Relaxed structures from a DFT study of the bcc W(110) / 3 atomic planes of Ta-terminated rock-salt TaN(111) / fcc Cu(111) junction

They can include metastable forms and reference structures, such as a clean host or a free molecule. Learned potentials proposed many of the starting structures, and made any amorphous part.

The stack (Cu60N9Ta18W50), relaxed in r2SCAN under constraints:
137
Lattice="5.1662 0 0 -2.5831 13.4222 0 0 0 38" pbc="T T F"
W 3.745 0.671 6.5
W 0.904 2.013 6.5
W 3.229 3.356 6.5
W 0.387 4.698 6.5
W 2.712 6.04 6.5
W -0.129 7.382 6.5
W 2.196 8.724 6.5
W -0.646 10.067 6.5
W 1.679 11.409 6.5
W -1.162 12.751 6.5
W 0 0 8.763
W 2.325 1.342 8.763
W -0.517 2.684 8.763
W 1.808 4.027 8.763
W -1.033 5.369 8.763
W 1.292 6.711 8.763
W -1.55 8.053 8.763
W 0.775 9.396 8.763
W -2.066 10.738 8.763
W 0.258 12.08 8.763
W 3.75 0.667 11.034
W 0.909 2.009 11.027
W 3.232 3.352 11.023
W 0.389 4.698 11.024
W 2.711 6.045 11.023
W -0.135 7.389 11.023
W 2.187 8.73 11.031
W -0.653 10.071 11.038
W 1.675 11.411 11.039
W -1.161 12.749 11.038
W 2.34 1.334 13.284
W -0.501 2.681 13.275
W 1.818 4.028 13.261
W -1.032 5.371 13.256
W 1.282 6.714 13.269
W 3.597 8.063 13.281
W 0.756 9.403 13.293
W 3.087 10.739 13.308
W 0.257 12.075 13.31
W -2.573 13.413 13.297
W 0.99 2.018 15.527
W 3.299 3.356 15.522
W 0.416 4.702 15.542
W 2.682 6.048 15.527
W -0.213 7.388 15.514
W 3.819 0.681 15.56
W 2.095 8.714 15.556
W -0.723 10.051 15.588
W 1.653 11.403 15.593
W -1.133 12.758 15.584
Ta 0.179 0.154 17.893
Ta 2.703 1.649 17.883
Ta 0.137 3.161 17.907
Ta 2.841 4.685 17.926
Ta 0.432 6.202 17.93
Ta 3.114 7.705 17.936
Ta 0.506 9.2 17.928
Ta 2.991 10.668 17.926
Ta 0.284 12.112 17.908
N 1.948 0.198 19.235
N 4.477 1.708 19.215
N 1.916 3.194 19.205
N -0.567 4.725 19.226
N 2.099 6.238 19.316
N -0.432 7.699 19.342
N 2.145 9.156 19.302
N -0.486 10.635 19.329
N 2.02 12.113 19.301
Ta 3.69 0.227 20.576
Ta 1.042 1.687 20.581
Ta 3.634 3.249 20.589
Ta 1.134 4.696 20.592
Ta 3.812 6.155 20.635
Ta -1.395 12.181 20.634
Ta 1.269 7.714 20.687
Ta -1.364 9.162 20.669
Ta 1.24 10.608 20.661
Cu 5.119 0.001 22.803
Cu 2.315 0.359 22.785
Cu 4.1 2.148 22.823
Cu 1.476 2.804 22.803
Cu -0.316 4.557 22.784
Cu 2.48 4.995 22.815
Cu 2.224 9.243 22.847
Cu 0.774 6.746 22.949
Cu 3.512 7.24 22.908
Cu -0.134 9.181 22.919
Cu -1.546 11.194 22.942
Cu 0.933 11.624 22.932
Cu 1.075 1.042 24.844
Cu 3.668 0.914 24.893
Cu -0.107 3.211 24.886
Cu 2.557 3.243 24.888
Cu 1.131 5.371 24.93
Cu 3.738 5.508 24.89
Cu 2.255 7.693 24.93
Cu 1.04 9.989 24.947
Cu -0.306 12.21 24.937
Cu 2.356 12.153 24.94
Cu -0.253 7.715 24.973
Cu -1.56 9.855 24.965
Cu -0.22 1.735 26.932
Cu 2.373 1.732 26.922
Cu 3.711 3.98 26.945
Cu 2.391 6.196 26.945
Cu 1.123 3.945 26.953
Cu -0.18 6.2 26.956
Cu -1.532 8.427 26.979
Cu 1.061 8.46 26.972
Cu -0.247 10.692 26.957
Cu 2.353 10.689 26.971
Cu -1.531 12.949 26.955
Cu 1.057 12.914 26.956
Cu 2.365 0.253 28.98
Cu 4.948 0.253 28.98
Cu 1.074 2.49 28.98
Cu 3.657 2.49 28.98
Cu -0.218 4.728 28.98
Cu 2.365 4.728 28.98
Cu 1.074 6.965 28.98
Cu 3.657 6.965 28.98
Cu -0.218 9.202 28.98
Cu 2.365 9.202 28.98
Cu -1.51 11.439 28.98
Cu 1.074 11.439 28.98
Cu 1.074 0.999 31.013
Cu 3.657 0.999 31.013
Cu -0.218 3.236 31.013
Cu 2.365 3.236 31.013
Cu 1.074 5.473 31.013
Cu 3.657 5.473 31.013
Cu -0.218 7.71 31.013
Cu 2.365 7.71 31.013
Cu -1.51 9.947 31.013
Cu 1.074 9.947 31.013
Cu -0.218 12.184 31.013
Cu 2.365 12.184 31.013

The stack (Cu60N9Ta18W50), relaxed in r2SCAN under constraints:
137
Lattice="5.1662 0 0 -2.5831 13.4222 0 0 0 38" pbc="T T F"
W 3.745 0.671 6.5
W 0.904 2.013 6.5
W 3.229 3.356 6.5
W 0.387 4.698 6.5
W 2.712 6.04 6.5
W -0.129 7.382 6.5
W 2.196 8.724 6.5
W -0.646 10.067 6.5
W 1.679 11.409 6.5
W -1.162 12.751 6.5
W 0 0 8.763
W 2.325 1.342 8.763
W -0.517 2.684 8.763
W 1.808 4.027 8.763
W -1.033 5.369 8.763
W 1.292 6.711 8.763
W -1.55 8.053 8.763
W 0.775 9.396 8.763
W -2.066 10.738 8.763
W 0.258 12.08 8.763
W 3.75 0.667 11.037
W 0.91 2.008 11.031
W 3.234 3.349 11.024
W 0.391 4.695 11.023
W 2.714 6.042 11.023
W -0.133 7.388 11.022
W 2.188 8.73 11.027
W -0.654 10.071 11.037
W 1.674 11.41 11.039
W -1.163 12.75 11.039
W 2.34 1.332 13.289
W -0.498 2.678 13.28
W 1.824 4.026 13.267
W -1.025 5.371 13.255
W 1.289 6.712 13.262
W 3.601 8.06 13.278
W 0.756 9.404 13.288
W 3.084 10.742 13.303
W 0.253 12.077 13.312
W -2.576 13.414 13.303
W 0.99 2.02 15.538
W 3.312 3.357 15.52
W 0.438 4.699 15.533
W 2.71 6.046 15.541
W -0.193 7.392 15.51
W 2.098 8.72 15.538
W 3.804 0.681 15.571
W -0.738 10.051 15.578
W 1.63 11.397 15.595
W -1.156 12.753 15.589
Ta 0.107 0.099 17.897
Ta 2.608 1.58 17.884
Ta 0.003 3.086 17.891
Ta 2.66 4.607 17.923
Ta 0.254 6.125 17.923
Ta 2.981 7.632 17.937
Ta 0.423 9.139 17.928
Ta 2.93 10.622 17.931
Ta 0.223 12.066 17.914
N 4.372 1.638 19.226
N 1.784 3.113 19.204
N -0.72 4.644 19.201
N 1.859 0.134 19.252
N 1.963 6.175 19.291
N -0.549 7.649 19.329
N 2.048 9.104 19.299
N -0.568 10.575 19.335
N 1.943 12.054 19.315
Ta 3.596 0.159 20.591
Ta 0.934 1.621 20.585
Ta 3.506 3.185 20.586
Ta 1.002 4.633 20.574
Ta 3.684 6.095 20.615
Ta 1.152 7.651 20.668
Ta -1.47 9.1 20.665
Ta 1.156 10.547 20.666
Ta -1.471 12.117 20.651
Cu 2.192 0.363 22.781
Cu 4.057 2.081 22.805
Cu 1.383 2.786 22.784
Cu -0.445 4.519 22.774
Cu 2.35 4.976 22.796
Cu 2.071 9.129 22.841
Cu 2.415 13.327 22.809
Cu 0.652 6.716 22.941
Cu 3.413 7.18 22.898
Cu -0.28 9.156 22.923
Cu -1.774 11.105 22.938
Cu 0.718 11.583 22.91
Cu 0.923 1.006 24.831
Cu 3.52 0.877 24.885
Cu -0.241 3.175 24.881
Cu 2.421 3.202 24.887
Cu 1.001 5.327 24.919
Cu 3.609 5.461 24.882
Cu 2.133 7.637 24.925
Cu 0.909 9.942 24.938
Cu 2.181 12.102 24.938
Cu -0.48 12.169 24.921
Cu -0.38 7.672 24.97
Cu -1.697 9.805 24.968
Cu 2.229 1.685 26.916
Cu 4.804 1.689 26.926
Cu 0.987 3.9 26.948
Cu 3.576 3.933 26.941
Cu 2.259 6.148 26.94
Cu -0.313 6.152 26.95
Cu -0.38 10.647 26.948
Cu -1.679 12.903 26.946
Cu 0.908 12.869 26.948
Cu 0.932 8.412 26.965
Cu 3.504 8.377 26.976
Cu 2.217 10.643 26.969
Cu 2.232 0.204 28.974
Cu 4.815 0.204 28.974
Cu 0.941 2.441 28.974
Cu 3.524 2.441 28.974
Cu -0.351 4.678 28.974
Cu 2.232 4.678 28.974
Cu 0.941 6.915 28.974
Cu 3.524 6.915 28.974
Cu -0.351 9.152 28.974
Cu 2.232 9.152 28.974
Cu -1.642 11.389 28.974
Cu 0.941 11.389 28.974
Cu 0.941 0.949 31.007
Cu 3.524 0.949 31.007
Cu -0.351 3.186 31.007
Cu 2.232 3.186 31.007
Cu 0.941 5.423 31.007
Cu 3.524 5.423 31.007
Cu -0.351 7.66 31.007
Cu 2.232 7.66 31.007
Cu -1.642 9.897 31.007
Cu 0.941 9.897 31.007
Cu -0.351 12.134 31.007
Cu 2.232 12.134 31.007

The stack (Cu60N9Ta18W50), relaxed in r2SCAN under constraints:
137
Lattice="5.1662 0 0 -2.5831 13.4222 0 0 0 38" pbc="T T F"
W 3.745 0.671 6.5
W 0.904 2.013 6.5
W 3.229 3.356 6.5
W 0.387 4.698 6.5
W 2.712 6.04 6.5
W -0.129 7.382 6.5
W 2.196 8.724 6.5
W -0.646 10.067 6.5
W 1.679 11.409 6.5
W -1.162 12.751 6.5
W 0 0 8.763
W 2.325 1.342 8.763
W -0.517 2.684 8.763
W 1.808 4.027 8.763
W -1.033 5.369 8.763
W 1.292 6.711 8.763
W -1.55 8.053 8.763
W 0.775 9.396 8.763
W -2.066 10.738 8.763
W 0.258 12.08 8.763
W 3.752 0.665 11.024
W 0.906 2.008 11.023
W 3.228 3.355 11.024
W 0.383 4.702 11.024
W 2.706 6.046 11.026
W -0.135 7.387 11.034
W 2.193 8.727 11.038
W -0.643 10.066 11.038
W 1.685 11.405 11.038
W -1.154 12.746 11.033
W 2.337 1.34 13.272
W -0.517 2.685 13.258
W 1.799 4.027 13.259
W 4.116 5.373 13.275
W 1.273 6.72 13.285
W 3.603 8.063 13.295
W 0.772 9.402 13.309
W -2.056 10.738 13.31
W 0.276 12.074 13.296
W -2.564 13.413 13.283
W 3.838 0.67 15.52
W 0.949 2.007 15.517
W 3.211 3.354 15.545
W 0.32 4.702 15.529
W 2.624 6.04 15.529
W -0.211 7.377 15.556
W 2.152 8.717 15.583
W -0.633 10.07 15.592
W 1.746 11.423 15.59
W -1.061 12.764 15.562
Ta 0.446 0.306 17.926
Ta 3.094 1.814 17.931
Ta 0.663 3.331 17.922
Ta 3.388 4.851 17.921
Ta 0.846 6.37 17.894
Ta 3.387 7.869 17.897
Ta 0.712 9.336 17.912
Ta -1.983 10.788 17.92
Ta 0.494 12.242 17.92
N 1.601 4.809 19.209
N -0.942 6.319 19.213
N 4.007 0.336 19.32
N 1.451 1.777 19.301
N 4.083 3.274 19.257
N 1.599 7.831 19.252
N -1.022 9.337 19.288
N 1.495 10.806 19.311
N -1.155 12.289 19.315
Ta -0.219 1.851 20.643
Ta 2.36 3.307 20.615
Ta -0.128 4.776 20.576
Ta 2.481 6.318 20.571
Ta -0.173 7.797 20.595
Ta 2.418 9.283 20.626
Ta 2.338 0.314 20.672
Ta -0.209 10.829 20.666
Ta 2.311 12.289 20.673
Cu 0.668 3.348 22.84
Cu -0.729 5.763 22.844
Cu 3.249 7.821 22.819
Cu 4.452 0.925 22.929
Cu 1.873 1.306 22.937
Cu 3.457 3.378 22.89
Cu 1.843 5.425 22.857
Cu 0.875 7.855 22.896
Cu -0.718 9.872 22.933
Cu 1.862 10.245 22.9
Cu -1.709 12.314 22.922
Cu 0.661 12.299 22.896
Cu 4.576 2.571 24.941
Cu 0.603 4.849 24.92
Cu 3.248 4.867 24.916
Cu 1.994 7.039 24.93
Cu -0.602 7.14 24.916
Cu 0.671 9.324 24.95
Cu 3.182 9.307 24.948
Cu 0.671 0.38 24.956
Cu 3.188 0.371 24.966
Cu 1.985 2.689 24.953
Cu -0.592 11.506 24.962
Cu 1.984 11.617 24.956
Cu 0.681 1.873 26.98
Cu 3.248 1.873 26.976
Cu -0.636 4.099 26.969
Cu 1.951 4.129 26.975
Cu 0.662 6.342 26.962
Cu 3.264 6.343 26.971
Cu -0.633 8.585 26.973
Cu 1.949 8.559 26.981
Cu -1.919 10.808 26.978
Cu 0.682 10.81 26.985
Cu -0.634 13.038 26.988
Cu 1.952 13.066 26.986
Cu 1.957 1.115 29.003
Cu 4.54 1.115 29.003
Cu 0.665 3.352 29.003
Cu 3.248 3.352 29.003
Cu -0.626 5.589 29.003
Cu 1.957 5.589 29.003
Cu 0.665 7.826 29.003
Cu 3.248 7.826 29.003
Cu -0.626 10.063 29.003
Cu 1.957 10.063 29.003
Cu -1.918 12.3 29.003
Cu 0.665 12.3 29.003
Cu 0.665 0.369 31.036
Cu 3.248 0.369 31.036
Cu 1.957 2.606 31.036
Cu 4.54 2.606 31.036
Cu 0.665 4.843 31.036
Cu 3.248 4.843 31.036
Cu -0.626 7.08 31.036
Cu 1.957 7.08 31.036
Cu 0.665 9.317 31.036
Cu 3.248 9.317 31.036
Cu -0.626 11.555 31.036
Cu 1.957 11.555 31.036

The stack (Cu60N9Ta18W50), relaxed in r2SCAN under constraints:
137
Lattice="5.1662 0 0 -2.5831 13.4222 0 0 0 38" pbc="T T F"
W 3.745 0.671 6.5
W 0.904 2.013 6.5
W 3.229 3.356 6.5
W 0.387 4.698 6.5
W 2.712 6.04 6.5
W -0.129 7.382 6.5
W 2.196 8.724 6.5
W -0.646 10.067 6.5
W 1.679 11.409 6.5
W -1.162 12.751 6.5
W 0 0 8.763
W 2.325 1.342 8.763
W -0.517 2.684 8.763
W 1.808 4.027 8.763
W -1.033 5.369 8.763
W 1.292 6.711 8.763
W -1.55 8.053 8.763
W 0.775 9.396 8.763
W -2.066 10.738 8.763
W 0.258 12.08 8.763
W 3.751 0.666 11.027
W 0.908 2.009 11.023
W 3.23 3.356 11.024
W 0.386 4.703 11.023
W 2.706 6.047 11.024
W -0.138 7.388 11.032
W 2.189 8.729 11.039
W -0.649 10.068 11.039
W 1.681 11.407 11.038
W -1.157 12.746 11.034
W 2.341 1.338 13.274
W -0.507 2.685 13.259
W 1.81 4.028 13.256
W 4.123 5.372 13.27
W 1.273 6.721 13.282
W 3.598 8.061 13.295
W 0.763 9.396 13.31
W 3.1 10.732 13.311
W 0.27 12.07 13.296
W -2.567 13.413 13.284
W 3.833 0.673 15.524
W 0.974 2.011 15.522
W 3.254 3.358 15.541
W 0.353 4.704 15.522
W 2.626 6.044 15.514
W -0.23 7.37 15.559
W 2.122 8.708 15.591
W -0.666 10.061 15.595
W 1.714 11.416 15.586
W -1.085 12.759 15.558
Ta 0.392 0.313 17.884
Ta 3.002 1.826 17.907
Ta 0.547 3.352 17.922
Ta 3.304 4.868 17.927
Ta 0.814 6.372 17.931
Ta 3.363 7.87 17.93
Ta 0.678 9.332 17.929
Ta -2.03 10.776 17.911
Ta 0.448 12.24 17.895
N 2.17 0.371 19.212
N 4.776 1.857 19.203
N 2.304 3.395 19.225
N 2.213 12.292 19.238
N -0.194 4.902 19.311
N 2.427 6.364 19.337
N -0.16 7.822 19.301
N 2.376 9.299 19.335
N -0.294 10.782 19.307
Ta 3.89 0.357 20.598
Ta 1.333 1.915 20.575
Ta 4.006 3.364 20.586
Ta 1.516 4.816 20.641
Ta 1.467 10.844 20.627
Ta -1.211 12.321 20.58
Ta -1.039 6.376 20.665
Ta 1.494 7.826 20.669
Ta -1.055 9.275 20.677
Cu 1.75 0.735 22.781
Cu 4.448 1.444 22.817
Cu 2.59 3.148 22.768
Cu 0.228 3.62 22.806
Cu -0.131 7.805 22.842
Cu 0.142 11.969 22.799
Cu 2.51 12.413 22.778
Cu 3.679 5.357 22.915
Cu 1.194 5.836 22.928
Cu 2.686 7.785 22.921
Cu 1.209 9.755 22.901
Cu -1.544 10.223 22.943
Cu 1.303 2.517 24.831
Cu 0.137 0.342 24.883
Cu 2.803 0.312 24.883
Cu 3.897 2.646 24.891
Cu -0.032 4.847 24.935
Cu 2.471 4.771 24.924
Cu -1.302 7.008 24.946
Cu -0.071 9.304 24.929
Cu 1.399 11.479 24.888
Cu -1.209 11.615 24.926
Cu 1.262 7.14 24.967
Cu 2.583 9.273 24.971
Cu 1.363 1.091 26.926
Cu 3.945 1.11 26.936
Cu 0.04 3.328 26.938
Cu 2.602 3.316 26.947
Cu 1.283 5.58 26.962
Cu 3.86 5.554 26.96
Cu -0.017 7.818 26.976
Cu 2.585 7.805 26.981
Cu 1.286 10.048 26.957
Cu -1.293 10.071 26.961
Cu 0.049 12.289 26.952
Cu 2.61 12.295 26.951
Cu 0.011 1.857 28.98
Cu 2.594 1.857 28.98
Cu 1.302 4.094 28.98
Cu 3.886 4.094 28.98
Cu 0.011 6.331 28.98
Cu 2.594 6.331 28.98
Cu -1.281 8.568 28.98
Cu 1.302 8.568 28.98
Cu 0.011 10.805 28.98
Cu 2.594 10.805 28.98
Cu -1.281 13.042 28.98
Cu 1.302 13.042 28.98
Cu 0.011 0.366 31.012
Cu 2.594 0.366 31.012
Cu 1.302 2.603 31.012
Cu 3.886 2.603 31.012
Cu 0.011 4.84 31.012
Cu 2.594 4.84 31.012
Cu -1.281 7.077 31.012
Cu 1.302 7.077 31.012
Cu 0.011 9.314 31.012
Cu 2.594 9.314 31.012
Cu -1.281 11.551 31.012
Cu 1.302 11.551 31.012

The stack (Cu60N9Ta18W50), relaxed in r2SCAN under constraints:
137
Lattice="5.1662 0 0 -2.5831 13.4222 0 0 0 38" pbc="T T F"
W 3.745 0.671 6.5
W 0.904 2.013 6.5
W 3.229 3.356 6.5
W 0.387 4.698 6.5
W 2.712 6.04 6.5
W -0.129 7.382 6.5
W 2.196 8.724 6.5
W -0.646 10.067 6.5
W 1.679 11.409 6.5
W -1.162 12.751 6.5
W 0 0 8.763
W 2.325 1.342 8.763
W -0.517 2.684 8.763
W 1.808 4.027 8.763
W -1.033 5.369 8.763
W 1.292 6.711 8.763
W -1.55 8.053 8.763
W 0.775 9.396 8.763
W -2.066 10.738 8.763
W 0.258 12.08 8.763
W 3.75 0.667 11.037
W 0.911 2.008 11.03
W 3.235 3.351 11.024
W 0.391 4.696 11.023
W 2.713 6.043 11.023
W -0.132 7.389 11.022
W 2.189 8.731 11.027
W -0.653 10.071 11.036
W 1.674 11.411 11.039
W -1.163 12.75 11.039
W 2.341 1.331 13.288
W -0.497 2.677 13.279
W 1.824 4.025 13.266
W -1.026 5.37 13.254
W 1.289 6.711 13.262
W 3.602 8.059 13.277
W 0.757 9.404 13.287
W 3.085 10.741 13.303
W 0.253 12.076 13.312
W -2.575 13.413 13.303
W 0.99 2.018 15.538
W 3.311 3.355 15.519
W 0.439 4.696 15.53
W 2.711 6.042 15.54
W -0.193 7.389 15.509
W 2.097 8.718 15.536
W 3.805 0.679 15.572
W -0.738 10.048 15.577
W 1.63 11.395 15.595
W -1.155 12.75 15.59
Ta 0.108 0.095 17.899
Ta 2.609 1.577 17.886
Ta 0.004 3.082 17.892
Ta 2.66 4.603 17.922
Ta 0.253 6.122 17.921
Ta 2.98 7.63 17.934
Ta 0.423 9.136 17.927
Ta 2.931 10.619 17.932
Ta 0.223 12.062 17.916
N 4.373 1.635 19.227
N 1.784 3.11 19.204
N -0.72 4.64 19.201
N 1.86 0.13 19.254
N 1.962 6.171 19.289
N -0.55 7.646 19.327
N 2.049 9.1 19.298
N -0.566 10.572 19.338
N 1.946 12.05 19.319
Ta 3.599 0.156 20.593
Ta 0.935 1.619 20.586
Ta 3.505 3.183 20.588
Ta 1.001 4.63 20.573
Ta 3.681 6.092 20.613
Ta 1.149 7.647 20.664
Ta -1.47 9.095 20.665
Ta 1.16 10.543 20.668
Ta -1.464 12.113 20.656
Cu 2.19 0.383 22.78
Cu 4.059 2.09 22.81
Cu 1.377 2.796 22.784
Cu -0.444 4.531 22.775
Cu 2.351 4.981 22.796
Cu 2.06 9.105 22.838
Cu 2.412 13.334 22.811
Cu 0.663 6.727 22.945
Cu 3.43 7.18 22.899
Cu -0.29 9.179 22.923
Cu -1.822 11.1 22.934
Cu 0.693 11.595 22.901
Cu 0.92 1.012 24.831
Cu 3.515 0.882 24.887
Cu -0.239 3.183 24.882
Cu 2.423 3.207 24.884
Cu 1.007 5.332 24.921
Cu 3.615 5.466 24.882
Cu 2.145 7.637 24.927
Cu 0.917 9.946 24.935
Cu 2.168 12.109 24.937
Cu -0.492 12.171 24.914
Cu -0.371 7.681 24.97
Cu -1.694 9.81 24.967
Cu 2.23 1.686 26.915
Cu 4.806 1.689 26.925
Cu 0.991 3.9 26.948
Cu 3.579 3.932 26.94
Cu 2.266 6.147 26.941
Cu -0.307 6.153 26.948
Cu -0.374 10.647 26.945
Cu -1.678 12.902 26.944
Cu 0.906 12.869 26.947
Cu 0.939 8.413 26.964
Cu 3.51 8.378 26.975
Cu 2.222 10.644 26.968
Cu 2.238 0.198 28.973
Cu 4.822 0.198 28.973
Cu 0.947 2.436 28.973
Cu 3.53 2.436 28.973
Cu -0.345 4.673 28.973
Cu 2.238 4.673 28.973
Cu 0.947 6.91 28.973
Cu 3.53 6.91 28.973
Cu -0.345 9.147 28.973
Cu 2.238 9.147 28.973
Cu -1.636 11.384 28.973
Cu 0.947 11.384 28.973
Cu 0.947 0.944 31.006
Cu 3.53 0.944 31.006
Cu -0.345 3.181 31.006
Cu 2.238 3.181 31.006
Cu 0.947 5.418 31.006
Cu 3.53 5.418 31.006
Cu -0.345 7.655 31.006
Cu 2.238 7.655 31.006
Cu -1.636 9.892 31.006
Cu 0.947 9.892 31.006
Cu -0.345 12.129 31.006
Cu 2.238 12.129 31.006

The stack (Cu59N9Ta18W50), relaxed in r2SCAN under constraints:
136
Lattice="5.1662 0 0 -2.5831 13.4222 0 0 0 38" pbc="T T F"
W 3.745 0.671 6.5
W 0.904 2.013 6.5
W 3.229 3.356 6.5
W 0.387 4.698 6.5
W 2.712 6.04 6.5
W -0.129 7.382 6.5
W 2.196 8.724 6.5
W -0.646 10.067 6.5
W 1.679 11.409 6.5
W -1.162 12.751 6.5
W 0 0 8.763
W 2.325 1.342 8.763
W -0.517 2.684 8.763
W 1.808 4.027 8.763
W -1.033 5.369 8.763
W 1.292 6.711 8.763
W -1.55 8.053 8.763
W 0.775 9.396 8.763
W -2.066 10.738 8.763
W 0.258 12.08 8.763
W 3.75 0.666 11.022
W 0.906 2.014 11.023
W 3.228 3.362 11.023
W 0.382 4.706 11.023
W 2.704 6.047 11.031
W -0.137 7.386 11.04
W 2.191 8.725 11.04
W -0.646 10.063 11.039
W 1.684 11.402 11.035
W -1.156 12.745 11.028
W 2.338 1.344 13.261
W -0.513 2.688 13.253
W 1.799 4.032 13.267
W 4.114 5.379 13.285
W 1.272 6.72 13.297
W 3.602 8.053 13.313
W 0.773 9.388 13.315
W -2.057 10.725 13.299
W 0.276 12.068 13.284
W -2.566 13.416 13.273
W 3.823 0.673 15.512
W 0.94 2.018 15.53
W 3.204 3.367 15.532
W 0.305 4.708 15.514
W -1.072 12.755 15.523
W 2.608 6.031 15.562
W -0.212 7.363 15.602
W 2.163 8.714 15.603
W -0.623 10.067 15.587
W 1.749 11.417 15.56
Ta 0.594 0.445 17.874
Ta 3.281 1.978 17.91
Ta 0.884 3.495 17.927
Ta 3.596 5.015 17.946
Ta 3.486 7.958 17.948
Ta 0.776 9.403 17.921
Ta -1.919 10.862 17.888
Ta 0.591 12.349 17.865
Ta 1.004 6.501 17.956
N 2.374 0.493 19.167
N -0.111 2.019 19.2
N -0.168 10.912 19.246
N 2.368 12.389 19.187
N 2.565 3.504 19.281
N 2.497 9.436 19.308
N 0.047 4.99 19.351
N 2.652 6.448 19.38
N 0.004 7.933 19.355
Ta 4.116 0.495 20.511
Ta -1.064 12.453 20.549
Ta 1.577 1.969 20.602
Ta 4.256 3.448 20.633
Ta 1.549 10.96 20.617
Ta 1.762 4.914 20.67
Ta -0.773 6.45 20.728
Ta 1.759 7.968 20.674
Ta -0.927 9.464 20.652
Cu 2.596 0.427 22.662
Cu -0.24 1.656 22.715
Cu 2.635 3.017 22.731
Cu -0.274 11.227 22.708
Cu 2.471 12.54 22.685
Cu 0.395 4.053 22.814
Cu 1.23 6.416 22.8
Cu 3.42 7.784 22.826
Cu 0.497 8.811 22.803
Cu 2.658 10.061 22.79
Cu 3.421 5.312 22.851
Cu 4.393 0.123 24.81
Cu 0.67 2.362 24.825
Cu 1.836 4.567 24.788
Cu -0.832 9.134 24.826
Cu -1.965 11.336 24.819
Cu 1.787 0.07 24.864
Cu 3.232 2.26 24.876
Cu -0.761 4.527 24.925
Cu 2.944 6.75 24.918
Cu 0.303 6.875 24.894
Cu 1.808 8.99 24.87
Cu 0.685 11.274 24.865
Cu 3.116 0.836 26.9
Cu 0.532 0.861 26.879
Cu 1.863 3.091 26.879
Cu 4.443 3.072 26.909
Cu 0.547 5.33 26.883
Cu 3.115 5.315 26.911
Cu -0.839 7.596 26.906
Cu 1.756 7.567 26.913
Cu 0.503 9.799 26.887
Cu 3.079 9.826 26.885
Cu -0.732 12.03 26.89
Cu 1.854 12.057 26.891
Cu 1.817 1.611 28.92
Cu 4.4 1.611 28.92
Cu 0.525 3.848 28.92
Cu 3.108 3.848 28.92
Cu -0.766 6.085 28.92
Cu 1.817 6.085 28.92
Cu 0.525 8.322 28.92
Cu 3.108 8.322 28.92
Cu -0.766 10.559 28.92
Cu 1.817 10.559 28.92
Cu -2.058 12.796 28.92
Cu 0.525 12.796 28.92
Cu 1.817 0.12 30.953
Cu 4.4 0.12 30.953
Cu 0.525 2.357 30.953
Cu 3.108 2.357 30.953
Cu -0.766 4.594 30.953
Cu 1.817 4.594 30.953
Cu 0.525 6.831 30.953
Cu 3.108 6.831 30.953
Cu -0.766 9.068 30.953
Cu 1.817 9.068 30.953
Cu -2.058 11.305 30.953
Cu 0.525 11.305 30.953
